Relaxed structures: Pm-3m KMgF3(100) on I4/mmm K2MgH4(001)

5 cells of KMgF3(100) on 5 of K2MgH4(001), with [01-2] along [2-10]; the film is strained by +0.9% and +0.9% in the plane and −0.3% along its normal. The learned potential PET-MAD placed the film on the substrate, for up to three pairs of terminations. DFT then relaxed up to 6 Å on each side of the interface, with the rest of the substrate held and the rest of the film rigid, and the same atoms of each slab alone.

The interface (75 F, 60 H, 55 K and 40 Mg atoms), relaxed in r2SCAN+rVV10:
230
Lattice="3.9862 7.9723 0 -7.9723 3.9862 0 0 0 51.2" pbc="T T F"
K -1.996 1.988 6.749
H -3.993 3.982 6.713
H -0.007 3.982 6.713
K -5.982 5.974 6.749
K -1.996 5.974 6.749
K 1.99 5.974 6.749
H -3.993 7.968 6.713
H -0.007 7.968 6.713
H 3.979 7.968 6.713
K -1.996 9.96 6.749
Mg -0.001 0 8.688
H -3.983 1.993 8.707
H 0.003 1.993 8.707
H -5.982 3.99 8.703
Mg -3.987 3.986 8.688
H -1.995 3.99 8.703
Mg -0.001 3.986 8.688
H 1.991 3.99 8.703
H -3.983 5.979 8.707
H 0.003 5.98 8.707
Mg -3.987 7.973 8.688
H -1.995 7.976 8.703
Mg -0.001 7.973 8.688
H 1.991 7.976 8.703
H -3.983 9.966 8.707
K -1.999 1.989 10.623
K -5.986 5.975 10.623
K -1.999 5.975 10.623
K 1.987 5.975 10.623
K -1.999 9.961 10.623
H -3.989 3.985 10.691
H -0.003 3.985 10.691
H -3.989 7.971 10.691
H -0.003 7.971 10.691
H 3.983 7.971 10.691
K 0 0 13.443
H -1.993 1.993 13.393
K -3.986 3.986 13.443
K 0 3.986 13.443
H -5.979 5.979 13.393
H -1.993 5.979 13.393
H 1.993 5.979 13.393
K -3.986 7.972 13.443
K 0 7.972 13.443
H -1.993 9.965 13.393
H -3.986 1.993 15.392
Mg -1.993 1.993 15.392
H 0 1.993 15.392
H -5.979 3.986 15.392
H -1.993 3.986 15.392
H 1.993 3.986 15.392
Mg -5.979 5.979 15.392
H -3.986 5.979 15.392
Mg -1.993 5.979 15.392
H 0 5.979 15.392
Mg 1.993 5.979 15.392
H -1.993 7.972 15.392
H 1.993 7.972 15.392
H -3.986 9.965 15.392
Mg -1.993 9.965 15.392
K 0 0 17.341
K -3.986 3.986 17.341
K 0 3.986 17.341
K -3.986 7.972 17.341
K 0 7.972 17.341
H -1.993 1.993 17.391
H -5.979 5.979 17.391
H -1.993 5.979 17.391
H 1.993 5.979 17.391
H -1.993 9.965 17.391
H -0.004 0.031 20.079
H -3.955 3.983 20.109
H -0.034 4.01 20.065
K -5.969 5.98 20.137
K 1.995 6.001 20.143
H -3.993 7.961 20.088
H -0.007 7.971 20.111
K -2.006 1.989 20.157
K -2.011 5.998 20.162
K -1.987 9.967 20.152
H -5.992 4.003 22.031
Mg 0.012 4 22.01
H -3.995 9.96 21.998
H -3.977 2.033 22.118
H 0 2.038 22.101
Mg -4.044 3.991 22.113
H 1.957 4.011 22.078
H -3.982 5.974 22.071
Mg -3.962 8.007 22.092
H -1.974 7.97 22.074
Mg -0.011 8.006 22.117
H 1.984 7.983 22.05
Mg -3.976 11.913 22.079
H -1.975 3.986 22.2
H -0.023 5.95 22.157
K -5.984 6.058 23.944
K -1.866 1.988 23.99
H -3.961 8.004 24.003
H -4.008 11.864 24.002
K -2.056 5.87 24.051
K 1.902 6.034 24.057
H 0.05 8.053 24.068
H -4.213 4.104 24.177
K -1.96 9.934 24.258
H 0.138 3.92 24.464
Mg 0.342 3.813 26.495
F -1.27 2.532 26.603
F 2.016 5.039 26.597
F -0.863 5.463 26.63
F -6.343 6.146 26.561
F -6.71 3.357 26.662
Mg -5.086 4.545 26.698
F -3.55 5.819 26.652
F 2.362 7.749 26.675
F -3.979 2.909 26.762
F -3.144 8.642 26.752
Mg -4.355 10.207 26.808
Mg -2.019 7.042 26.901
F -0.443 8.181 26.897
Mg 1.152 9.295 26.875
K 0.042 1.048 28.595
F 0.375 3.789 28.584
K -2.365 4.175 28.647
K -4.853 7.382 28.601
F -5.152 4.608 28.671
K 0.79 6.527 28.67
K -1.595 9.801 28.738
F -4.392 10.201 28.725
F -2.734 1.377 28.768
F -2.055 6.955 28.782
Mg 0.393 3.789 30.643
F 1.984 4.982 30.646
F -6.382 6.19 30.637
Mg -2.782 1.393 30.708
F -1.188 2.598 30.674
F -3.984 2.995 30.674
F -6.774 3.405 30.67
Mg -5.178 4.598 30.671
F -0.798 5.38 30.666
F -3.597 5.783 30.706
Mg -2.008 6.979 30.714
F 2.389 7.77 30.709
F -0.405 8.175 30.688
F -3.199 8.585 30.694
Mg -4.39 10.176 30.693
K -0.003 1.003 32.658
F -2.793 1.401 32.658
F 0.396 3.793 32.658
K -2.395 4.192 32.658
F -5.185 4.59 32.658
K 0.794 6.583 32.658
F -1.996 6.982 32.658
K -4.787 7.381 32.658
K -1.598 9.772 32.658
F -4.388 10.171 32.658
Mg -2.793 1.401 34.627
F -1.199 2.597 34.627
F -3.989 2.996 34.627
F -6.78 3.394 34.627
Mg 0.396 3.793 34.627
Mg -5.185 4.59 34.627
F 1.99 4.989 34.627
F -0.8 5.388 34.627
F -3.591 5.786 34.627
F -6.381 6.185 34.627
Mg -1.996 6.982 34.627
F 2.389 7.779 34.627
F -0.402 8.178 34.627
F -3.192 8.576 34.627
Mg -4.388 10.171 34.627
K -0.003 1.003 36.597
F -2.793 1.401 36.597
F 0.396 3.793 36.597
K -2.395 4.192 36.597
F -5.185 4.59 36.597
K 0.794 6.583 36.597
F -1.996 6.982 36.597
K -4.787 7.381 36.597
K -1.598 9.772 36.597
F -4.388 10.171 36.597
Mg -2.793 1.401 38.566
F -1.199 2.597 38.566
F -3.989 2.996 38.566
F -6.78 3.394 38.566
Mg 0.396 3.793 38.566
Mg -5.185 4.59 38.566
F 1.99 4.989 38.566
F -0.8 5.388 38.566
F -3.591 5.786 38.566
F -6.381 6.185 38.566
Mg -1.996 6.982 38.566
F 2.389 7.779 38.566
F -0.402 8.178 38.566
F -3.192 8.576 38.566
Mg -4.388 10.171 38.566
K -0.005 1.001 40.529
F -2.794 1.403 40.542
F 0.395 3.794 40.542
K -2.397 4.19 40.529
F -5.186 4.591 40.542
K 0.792 6.581 40.529
F -1.997 6.983 40.542
K -4.788 7.378 40.529
K -1.6 9.77 40.529
F -4.389 10.172 40.542
Mg -2.795 1.402 42.526
F -1.199 2.597 42.508
F -3.989 2.997 42.51
F -6.78 3.394 42.508
Mg 0.394 3.793 42.526
Mg -5.187 4.59 42.526
F 1.99 4.989 42.508
F -0.8 5.388 42.51
F -3.591 5.786 42.508
F -6.381 6.186 42.51
Mg -1.998 6.982 42.526
F 2.389 7.78 42.51
F -0.402 8.178 42.508
F -3.192 8.578 42.51
Mg -4.39 10.171 42.526
K -0.002 1.004 44.409
K -2.394 4.193 44.409
K 0.795 6.585 44.409
K -4.785 7.382 44.409
K -1.596 9.774 44.409
F -2.796 1.403 44.495
F 0.393 3.795 44.495
F -5.188 4.592 44.495
F -1.999 6.984 44.495
F -4.391 10.173 44.495

The strained slab of Pm-3m KMgF3(100) alone (75 F, 25 K and 25 Mg atoms), relaxed in r2SCAN+rVV10:
125
Lattice="3.9862 7.9723 0 -7.9723 3.9862 0 0 0 32" pbc="T T F"
F -1.209 2.604 7.094
F -3.997 3.001 7.089
F -6.787 3.4 7.093
F 1.98 4.996 7.094
F -0.81 5.392 7.093
F -3.599 5.792 7.092
F -6.39 6.189 7.092
F 2.378 7.782 7.089
F -0.41 8.182 7.088
F -3.202 8.582 7.088
Mg -2.802 1.406 7.2
Mg 0.387 3.798 7.201
Mg -5.192 4.595 7.201
Mg -2.004 6.988 7.201
Mg -4.395 10.176 7.202
K -0.007 1.01 9.07
F -2.805 1.405 9.132
F 0.387 3.798 9.134
K -2.399 4.199 9.073
F -5.192 4.594 9.133
K 0.788 6.588 9.074
F -2.003 6.989 9.132
K -4.797 7.385 9.071
K -1.603 9.779 9.075
F -4.396 10.175 9.133
Mg -2.801 1.405 11.105
F -1.206 2.602 11.096
F -3.998 2.999 11.097
F -6.787 3.398 11.097
Mg 0.388 3.797 11.107
Mg -5.192 4.594 11.106
F 1.982 4.993 11.098
F -0.809 5.39 11.095
F -3.598 5.79 11.096
F -6.39 6.188 11.096
Mg -2.004 6.987 11.105
F 2.38 7.783 11.096
F -0.409 8.182 11.098
F -3.2 8.58 11.097
Mg -4.395 10.175 11.106
K -0.01 1.007 13.076
F -2.8 1.406 13.076
F 0.389 3.798 13.076
K -2.402 4.196 13.076
F -5.192 4.595 13.076
K 0.787 6.588 13.076
F -2.003 6.987 13.076
K -4.794 7.385 13.076
K -1.605 9.777 13.076
F -4.395 10.175 13.076
Mg -2.8 1.406 15.045
F -1.206 2.602 15.045
F -3.996 3 15.045
F -6.787 3.399 15.045
Mg 0.389 3.798 15.045
Mg -5.192 4.595 15.045
F 1.983 4.993 15.045
F -0.807 5.392 15.045
F -3.598 5.791 15.045
F -6.388 6.189 15.045
Mg -2.003 6.987 15.045
F 2.382 7.784 15.045
F -0.409 8.182 15.045
F -3.199 8.581 15.045
Mg -4.395 10.175 15.045
K -0.01 1.007 17.014
F -2.8 1.406 17.014
F 0.389 3.798 17.014
K -2.402 4.196 17.014
F -5.192 4.595 17.014
K 0.787 6.588 17.014
F -2.003 6.987 17.014
K -4.794 7.385 17.014
K -1.605 9.777 17.014
F -4.395 10.175 17.014
Mg -2.8 1.406 18.984
F -1.206 2.602 18.984
F -3.996 3 18.984
F -6.787 3.399 18.984
Mg 0.389 3.798 18.984
Mg -5.192 4.595 18.984
F 1.983 4.993 18.984
F -0.807 5.392 18.984
F -3.598 5.791 18.984
F -6.388 6.189 18.984
Mg -2.003 6.987 18.984
F 2.382 7.784 18.984
F -0.409 8.182 18.984
F -3.199 8.581 18.984
Mg -4.395 10.175 18.984
K -0.012 1.005 20.947
K -2.404 4.194 20.947
K 0.785 6.586 20.947
K -4.795 7.383 20.947
K -1.607 9.775 20.947
F -2.801 1.407 20.96
F 0.388 3.799 20.96
F -5.193 4.596 20.96
F -2.004 6.988 20.96
F -4.396 10.177 20.96
Mg -2.802 1.406 22.944
F -1.206 2.602 22.925
F -3.996 3.001 22.927
F -6.787 3.399 22.925
Mg 0.387 3.798 22.944
Mg -5.194 4.595 22.944
F 1.983 4.993 22.925
F -0.807 5.393 22.927
F -3.598 5.79 22.925
F -6.388 6.19 22.927
Mg -2.005 6.987 22.944
F 2.382 7.785 22.927
F -0.409 8.182 22.925
F -3.199 8.582 22.927
Mg -4.397 10.176 22.944
K -0.009 1.009 24.827
K -2.401 4.198 24.827
K 0.788 6.589 24.827
K -4.792 7.387 24.827
K -1.603 9.778 24.827
F -2.803 1.408 24.913
F 0.386 3.8 24.913
F -5.195 4.597 24.913
F -2.006 6.989 24.913
F -4.398 10.177 24.913

The interface (75 F, 60 H, 55 K and 40 Mg atoms), relaxed in r2SCAN+rVV10:
230
Lattice="3.9862 7.9723 0 -7.9723 3.9862 0 0 0 51.2" pbc="T T F"
K -1.996 1.988 6.699
H -3.993 3.982 6.663
H -0.007 3.982 6.663
K -5.982 5.974 6.699
K -1.996 5.974 6.699
K 1.99 5.974 6.699
H -3.993 7.968 6.663
H -0.007 7.968 6.663
H 3.979 7.968 6.663
K -1.996 9.96 6.699
Mg -0.001 0 8.637
Mg -3.987 3.986 8.637
Mg -0.001 3.986 8.637
Mg -3.987 7.973 8.637
Mg -0.001 7.973 8.637
H -3.983 1.993 8.657
H 0.003 1.993 8.657
H -5.982 3.99 8.653
H -1.995 3.99 8.653
H 1.991 3.99 8.653
H -3.983 5.979 8.657
H 0.003 5.98 8.657
H -1.995 7.976 8.653
H 1.991 7.976 8.653
H -3.983 9.966 8.657
K -1.999 1.989 10.573
H -3.989 3.985 10.641
H -0.003 3.985 10.641
K -5.986 5.975 10.573
K -1.999 5.975 10.573
K 1.987 5.975 10.573
H -3.989 7.971 10.641
H -0.003 7.971 10.641
H 3.983 7.971 10.641
K -1.999 9.961 10.573
H -1.993 1.993 13.343
H -5.979 5.979 13.343
H -1.993 5.979 13.343
H 1.993 5.979 13.343
H -1.993 9.965 13.343
K 0 0 13.393
K -3.986 3.986 13.393
K 0 3.986 13.393
K -3.986 7.972 13.393
K 0 7.972 13.393
H -3.986 1.993 15.342
Mg -1.993 1.993 15.342
H 0 1.993 15.342
H -5.979 3.986 15.342
H -1.993 3.986 15.342
H 1.993 3.986 15.342
Mg -5.979 5.979 15.342
H -3.986 5.979 15.342
Mg -1.993 5.979 15.342
H 0 5.979 15.342
Mg 1.993 5.979 15.342
H -1.993 7.972 15.342
H 1.993 7.972 15.342
H -3.986 9.965 15.342
Mg -1.993 9.965 15.342
K 0 0 17.291
H -1.993 1.993 17.34
K -3.986 3.986 17.291
K 0 3.986 17.291
H -5.979 5.979 17.34
H -1.993 5.979 17.34
H 1.993 5.979 17.34
K -3.986 7.972 17.291
K 0 7.972 17.291
H -1.993 9.965 17.34
H -0.004 0.009 20.041
H -3.996 3.985 20.045
H 0.002 3.989 20.041
H -3.992 7.981 20.041
H -0.008 7.977 20.041
K -2.005 2.002 20.101
K -5.978 5.984 20.102
K -1.999 5.977 20.096
K 1.987 5.981 20.093
K -1.995 9.974 20.103
Mg -7.954 4.008 22.027
H -5.984 3.993 22.042
H -1.99 3.988 22.004
Mg -0.032 3.988 22.043
H 1.978 3.993 22.043
H -3.992 5.983 22.008
H 0.001 5.995 22.038
Mg -3.985 7.94 22.037
H -2.005 7.98 22.043
Mg -0.027 7.991 22.037
H 1.993 7.974 22.046
H -3.988 9.965 22.045
H -0.01 9.964 22.035
H -0.009 1.998 22.051
Mg -3.976 3.999 22.06
K 2.035 5.992 23.836
K -2.024 1.875 24.016
H -7.945 3.993 24.035
H -3.925 4.006 23.992
H -0.054 4.02 24.037
K -1.923 6 24.043
K -6.04 6.051 24.045
H -4.015 7.905 24.029
H -0.034 8.005 24.044
K -2.077 9.997 24.001
F 1.259 2.97 26.76
F -4.474 3.813 26.825
F -1.271 6.213 26.752
F 1.973 8.711 26.751
F -3.544 9.486 26.768
K -1.611 3.498 26.868
K -7.223 4.216 26.856
K 1.543 5.815 26.934
K -4.005 6.674 26.852
K -0.756 8.999 26.872
Mg 1.191 3.03 28.734
F -0.013 4.639 28.726
Mg -1.23 6.235 28.736
F 3.153 7.037 28.742
F 0.38 7.425 28.728
F -5.199 8.243 28.738
Mg 1.978 8.646 28.731
Mg -3.595 9.437 28.735
F -0.415 1.861 28.76
F -3.207 2.251 28.782
Mg -4.416 3.842 28.758
F -2.809 5.036 28.766
F -5.591 5.444 28.809
F -2.41 7.831 28.756
F -2.017 10.618 28.822
F 1.173 3.066 30.721
K -1.614 3.446 30.739
F -4.392 3.846 30.737
K -7.195 4.245 30.741
K 1.578 5.839 30.741
F -1.204 6.236 30.718
K -4.007 6.637 30.74
F 1.973 8.621 30.719
K -0.816 9.03 30.741
F -3.624 9.42 30.724
F -0.418 1.853 32.703
F -3.208 2.252 32.703
Mg 1.177 3.049 32.703
Mg -4.404 3.846 32.703
F -0.019 4.643 32.703
F -2.809 5.042 32.703
F -5.6 5.441 32.703
Mg -1.215 6.238 32.703
F 3.17 7.035 32.703
F 0.38 7.434 32.703
F -2.411 7.832 32.703
F -5.201 8.231 32.703
Mg 1.974 8.629 32.703
Mg -3.607 9.427 32.703
F -2.012 10.623 32.703
F 1.177 3.049 34.672
K -1.613 3.447 34.672
F -4.404 3.846 34.672
K -7.194 4.245 34.672
K 1.576 5.839 34.672
F -1.215 6.238 34.672
K -4.005 6.636 34.672
F 1.974 8.629 34.672
K -0.816 9.028 34.672
F -3.607 9.427 34.672
F -0.418 1.853 36.641
F -3.208 2.252 36.641
Mg 1.177 3.049 36.641
Mg -4.404 3.846 36.641
F -0.019 4.643 36.641
F -2.809 5.042 36.641
F -5.6 5.441 36.641
Mg -1.215 6.238 36.641
F 3.17 7.035 36.641
F 0.38 7.434 36.641
F -2.411 7.832 36.641
F -5.201 8.231 36.641
Mg 1.974 8.629 36.641
Mg -3.607 9.427 36.641
F -2.012 10.623 36.641
F 1.177 3.049 38.611
K -1.613 3.447 38.611
F -4.404 3.846 38.611
K -7.194 4.245 38.611
K 1.576 5.839 38.611
F -1.215 6.238 38.611
K -4.005 6.636 38.611
F 1.974 8.629 38.611
K -0.816 9.028 38.611
F -3.607 9.427 38.611
F -0.42 1.853 40.589
F -3.21 2.249 40.589
Mg 1.178 3.05 40.581
Mg -4.403 3.847 40.581
F -0.022 4.641 40.589
F -2.812 5.042 40.589
F -5.602 5.438 40.589
Mg -1.214 6.239 40.581
F 3.167 7.033 40.589
F 0.377 7.433 40.589
F -2.413 7.83 40.589
F -5.204 8.231 40.589
Mg 1.975 8.63 40.581
Mg -3.606 9.427 40.581
F -2.015 10.622 40.589
F 1.176 3.049 42.553
K -1.615 3.448 42.611
F -4.405 3.846 42.553
K -7.196 4.245 42.611
K 1.574 5.84 42.611
F -1.216 6.238 42.553
K -4.007 6.637 42.611
F 1.973 8.629 42.553
K -0.818 9.029 42.611
F -3.607 9.427 42.553
Mg 1.175 3.049 44.484
Mg -4.406 3.846 44.484
Mg -1.217 6.238 44.484
Mg 1.972 8.63 44.484
Mg -3.609 9.427 44.484
F -0.422 1.853 44.588
F -3.211 2.251 44.593
F -0.023 4.643 44.593
F -2.813 5.042 44.588
F -5.603 5.44 44.593
F 3.166 7.035 44.593
F 0.376 7.433 44.588
F -2.414 7.832 44.593
F -5.205 8.23 44.588
F -2.016 10.622 44.588

The strained slab of Pm-3m KMgF3(100) alone (75 F, 25 K and 25 Mg atoms), relaxed in r2SCAN+rVV10:
125
Lattice="3.9862 7.9723 0 -7.9723 3.9862 0 0 0 32" pbc="T T F"
F 1.167 3.049 7.092
F -4.413 3.846 7.092
F -1.224 6.238 7.092
F 1.965 8.63 7.092
F -3.616 9.427 7.092
K -1.621 3.448 7.177
K -7.202 4.245 7.177
K 1.568 5.84 7.177
K -4.013 6.637 7.177
K -0.824 9.029 7.177
F -0.426 1.853 9.079
F -3.217 2.251 9.079
Mg 1.168 3.049 9.054
Mg -4.412 3.846 9.054
F -0.028 4.643 9.079
F -2.818 5.042 9.079
F -5.609 5.44 9.079
Mg -1.224 6.238 9.054
F 3.161 7.035 9.079
F 0.371 7.433 9.079
F -2.42 7.832 9.079
F -5.21 8.231 9.079
Mg 1.965 8.63 9.054
Mg -3.615 9.427 9.054
F -2.021 10.622 9.079
F 1.168 3.049 11.043
F -4.412 3.846 11.043
F -1.224 6.238 11.043
F 1.965 8.63 11.043
F -3.615 9.427 11.043
K -1.621 3.448 11.056
K -7.202 4.245 11.056
K 1.568 5.84 11.056
K -4.013 6.637 11.056
K -0.824 9.028 11.056
F -0.426 1.853 13.02
F -3.216 2.252 13.02
Mg 1.169 3.049 13.02
Mg -4.412 3.846 13.02
F -0.027 4.643 13.02
F -2.817 5.042 13.02
F -5.608 5.441 13.02
Mg -1.223 6.238 13.02
F 3.162 7.035 13.02
F 0.371 7.434 13.02
F -2.419 7.832 13.02
F -5.209 8.231 13.02
Mg 1.966 8.629 13.02
Mg -3.615 9.427 13.02
F -2.02 10.623 13.02
F 1.169 3.049 14.989
K -1.622 3.447 14.989
F -4.412 3.846 14.989
K -7.202 4.245 14.989
K 1.567 5.839 14.989
F -1.223 6.238 14.989
K -4.013 6.636 14.989
F 1.966 8.629 14.989
K -0.824 9.028 14.989
F -3.615 9.427 14.989
F -0.426 1.853 16.958
F -3.216 2.252 16.958
Mg 1.169 3.049 16.958
Mg -4.412 3.846 16.958
F -0.027 4.643 16.958
F -2.817 5.042 16.958
F -5.608 5.441 16.958
Mg -1.223 6.238 16.958
F 3.162 7.035 16.958
F 0.371 7.434 16.958
F -2.419 7.832 16.958
F -5.209 8.231 16.958
Mg 1.966 8.629 16.958
Mg -3.615 9.427 16.958
F -2.02 10.623 16.958
F 1.169 3.049 18.928
K -1.622 3.447 18.928
F -4.412 3.846 18.928
K -7.202 4.245 18.928
K 1.567 5.839 18.928
F -1.223 6.238 18.928
K -4.013 6.636 18.928
F 1.966 8.629 18.928
K -0.824 9.028 18.928
F -3.615 9.427 18.928
F -0.428 1.853 20.906
F -3.219 2.249 20.906
Mg 1.169 3.05 20.898
Mg -4.411 3.847 20.898
F -0.03 4.641 20.906
F -2.82 5.042 20.906
F -5.61 5.438 20.906
Mg -1.222 6.239 20.898
F 3.159 7.033 20.906
F 0.369 7.433 20.906
F -2.421 7.83 20.906
F -5.212 8.231 20.906
Mg 1.967 8.63 20.898
Mg -3.614 9.427 20.898
F -2.023 10.622 20.906
F 1.168 3.049 22.87
K -1.624 3.448 22.927
F -4.413 3.846 22.87
K -7.204 4.245 22.927
K 1.565 5.84 22.927
F -1.224 6.238 22.87
K -4.015 6.637 22.927
F 1.965 8.629 22.87
K -0.826 9.029 22.927
F -3.616 9.427 22.87
Mg 1.167 3.049 24.801
Mg -4.414 3.846 24.801
Mg -1.225 6.238 24.801
Mg 1.964 8.63 24.801
Mg -3.617 9.427 24.801
F -0.43 1.853 24.905
F -3.22 2.251 24.91
F -0.031 4.643 24.91
F -2.821 5.042 24.905
F -5.611 5.44 24.91
F 3.158 7.035 24.91
F 0.367 7.433 24.905
F -2.422 7.832 24.91
F -5.213 8.23 24.905
F -2.024 10.622 24.905
